Relaxed crystal structures

NaPrTe2 (Fd-3m), relaxed in r2SCAN:
{"group": "Fd-3m", "origin": 2, "cell": {"a": 12.975}, "sites": [["Na", "16c", 0, 0, 0], ["Pr", "16d", 0.5, 0.5, 0.5], ["Te", "32e", 0.2524, 0.2524, 0.2524]]}

KNaIn2Te4 (I422), relaxed in r2SCAN:
{"group": "I422", "cell": {"a": 8.562, "c": 7.332}, "sites": [["Na", "2a", 0, 0, 0], ["K", "2b", 0, 0, 0.5], ["In", "4c", 0, 0.5, 0], ["Te", "8j", 0.1782, 0.6782, 0.25]]}

KNaIn2Te4 (I422), relaxed in PBEsol:
{"group": "I422", "cell": {"a": 8.384, "c": 7.206}, "sites": [["Na", "2a", 0, 0, 0], ["K", "2b", 0, 0, 0.5], ["In", "4c", 0, 0.5, 0], ["Te", "8j", 0.1834, 0.6834, 0.25]]}

KNaTl2Te4 (I422), relaxed in r2SCAN:
{"group": "I422", "cell": {"a": 8.567, "c": 7.427}, "sites": [["Na", "2a", 0, 0, 0], ["K", "2b", 0, 0, 0.5], ["Tl", "4c", 0, 0.5, 0], ["Te", "8j", 0.1843, 0.6843, 0.25]]}

KNaSnTe5 (I4/mcm), relaxed in r2SCAN:
{"group": "I4/mcm", "cell": {"a": 8.486, "c": 15.337}, "sites": [["K", "4a", 0, 0, 0.25], ["Na", "4c", 0, 0, 0], ["Sn", "4b", 0, 0.5, 0.25], ["Te", "4d", 0, 0.5, 0], ["Te", "16l", 0.1824, 0.6824, 0.1346]]}

CsNaSnTe5 (I4/mcm), relaxed in r2SCAN:
{"group": "I4/mcm", "cell": {"a": 8.551, "c": 15.699}, "sites": [["Na", "4a", 0, 0, 0.25], ["Cs", "4c", 0, 0, 0], ["Sn", "4b", 0, 0.5, 0.25], ["Te", "4d", 0, 0.5, 0], ["Te", "16l", 0.18, 0.68, 0.142]]}

RbNaIn2Te4 (P4/nbm), relaxed in r2SCAN:
{"group": "P4/nbm", "origin": 2, "cell": {"a": 8.678, "c": 7.377}, "sites": [["Na", "2a", 0.25, 0.25, 0], ["Rb", "2b", 0.25, 0.25, 0.5], ["In", "2c", 0.75, 0.25, 0], ["In", "2d", 0.75, 0.25, 0.5], ["Te", "8m", 0.5746, 0.4254, 0.2447]]}

RbNaIn2Te4 (Pc), relaxed in r2SCAN:
{"group": "Pc", "cell": {"a": 7.371, "b": 8.671, "c": 8.798, "beta": 90.12}, "sites": [["Rb", "2a", 0, 0.2494, 0], ["Na", "2a", 0.5, 0.2553, 0.0582], ["In", "2a", 0.0004, 0.2501, 0.5003], ["In", "2a", 0.5004, 0.2493, 0.51], ["Te", "2a", 0.2515, 0.0737, 0.6767], ["Te", "2a", 0.2581, 0.4267, 0.3326], ["Te", "2a", 0.7423, 0.0748, 0.3309], ["Te", "2a", 0.7494, 0.4257, 0.677]]}

RbNaIn2Te4 (P4/mcc), relaxed in r2SCAN:
{"group": "P4/mcc", "cell": {"a": 8.663, "c": 7.341}, "sites": [["Na", "2a", 0, 0, 0.25], ["Rb", "2c", 0.5, 0.5, 0.25], ["In", "4f", 0, 0.5, 0.25], ["Te", "8m", 0.1664, 0.3145, 0]]}
